Relaxed point defects in InAlB2O6 (R-3)

Each is one defect in a periodic cell, named by the atoms that it adds and removes. Nearby atoms may have rearranged, and its site needn't be the most stable one. Unless it was free, the lattice is the bulk crystal's, which may come from another functional.

One O vacancy (Al13B26In13O77), relaxed in HSE06:
129
Lattice="-9.2762 2.6778 -4.8905 -6.9571 -6.6945 4.8905 -18.5523 5.3556 4.8905" pbc="T T T"
O -11.001 2.783 -3.576
Al -6.944 1.297 -2.482
Al -11.59 1.349 -2.442
Al -18.546 5.348 -2.438
O -14.87 -1.45 -1.315
B -11.599 -1.337 -1.326
O -12.175 -0.088 -1.312
O -7.534 -0.092 -1.299
O -14.692 1.578 -1.308
O -10.059 1.577 -1.308
O -5.428 1.551 -1.314
O -17.188 2.56 -1.301
O -12.529 2.574 -1.312
B -18.558 2.681 -1.334
B -13.895 2.698 -1.335
O -19.141 3.921 -1.317
O -14.455 3.952 -1.304
O -21.656 5.567 -1.327
In -18.558 0 0
In -13.906 0.01 -0.01
In -9.269 0.008 0.005
In -4.642 0.01 0.001
In -20.896 4.016 -0.001
In -16.222 4.019 0.002
O -15.245 -2.606 1.246
O -13.297 -3.943 1.306
B -13.873 -2.708 1.304
B -9.279 -2.674 1.348
O -10.646 -2.561 1.323
O -19.892 -2.533 1.343
O -6.009 -2.549 1.331
O -13.126 -1.561 1.308
O -17.73 -1.544 1.332
O -8.492 -1.548 1.331
O -3.855 -1.539 1.325
O -20.277 0.102 1.324
O -15.657 0.076 1.341
O -11.015 0.096 1.321
O -6.363 0.105 1.336
B -20.869 1.342 1.341
B -11.596 1.339 1.341
O -22.236 1.449 1.314
O -12.964 1.458 1.312
O -8.312 1.46 1.322
O -24.724 2.444 1.328
O -15.451 2.445 1.302
O -20.086 2.468 1.305
O -10.806 2.462 1.316
O -22.616 4.099 1.309
O -17.977 4.118 1.295
B -23.242 5.329 1.314
O -24.596 5.429 1.293
O -19.927 5.478 1.308
O -27.057 6.49 1.32
O -22.429 6.458 1.304
B -18.529 -2.669 1.355
B -16.238 1.326 1.354
B -6.943 1.348 1.351
O -17.604 1.428 1.354
O -27.273 4.124 1.396
B -27.837 5.362 1.37
Al -16.144 -1.454 2.319
Al -11.597 -1.341 2.445
Al -23.203 2.685 2.432
Al -18.558 2.703 2.432
Al -20.84 -1.31 2.454
Al -6.958 -1.33 2.453
Al -27.831 2.688 2.467
Al -13.925 2.675 2.451
B -16.219 -4.002 3.539
B -11.603 -4.019 3.547
O -16.798 -2.743 3.545
B -27.821 -0.006 3.546
B -13.943 0.009 3.532
O -17.04 2.908 3.543
O -19.524 3.91 3.546
B -20.892 4.022 3.538
B -16.234 4.009 3.544
O -7.751 -5.138 3.571
O -14.855 -4.122 3.553
O -10.234 -4.135 3.575
B -6.963 -4.016 3.55
O -12.182 -2.773 3.574
O -7.537 -2.767 3.589
O -23.96 -1.13 3.575
O -14.754 -1.116 3.553
O -10.069 -1.122 3.582
O -19.193 -1.047 3.617
O -26.454 -0.124 3.576
O -21.803 -0.115 3.583
O -12.578 -0.132 3.567
B -23.176 -0.003 3.552
O -28.402 1.238 3.574
O -23.762 1.237 3.578
O -14.521 1.243 3.557
O -19.159 1.295 3.576
O -30.938 2.895 3.581
O -26.297 2.893 3.592
O -21.671 2.896 3.571
O -28.788 3.898 3.606
O -24.143 3.896 3.584
O -14.867 3.9 3.552
B -25.509 4.018 3.551
O -21.466 5.267 3.576
B -18.481 0.117 3.7
In -16.46 1.08 4.702
In -18.538 -2.669 4.908
In -13.914 -2.68 4.891
In -30.131 1.315 4.88
In -25.506 1.345 4.893
In -20.891 1.359 4.91
In -18.559 5.317 4.851
O -13.111 -4.224 6.214
O -20.294 -2.58 6.204
O -15.651 -2.603 6.208
B -25.516 -1.333 6.218
B -20.873 -1.335 6.236
O -22.241 -1.214 6.205
O -17.593 -1.23 6.23
O -24.727 -0.209 6.206
O -20.089 -0.209 6.218
O -27.253 1.436 6.208
O -22.618 1.446 6.218
B -23.195 2.692 6.243
O -19.933 2.813 6.213
B -16.223 -1.355 6.259
Al -27.849 -0.004 7.322
Al -23.193 0 7.341
O -23.766 -1.432 8.462
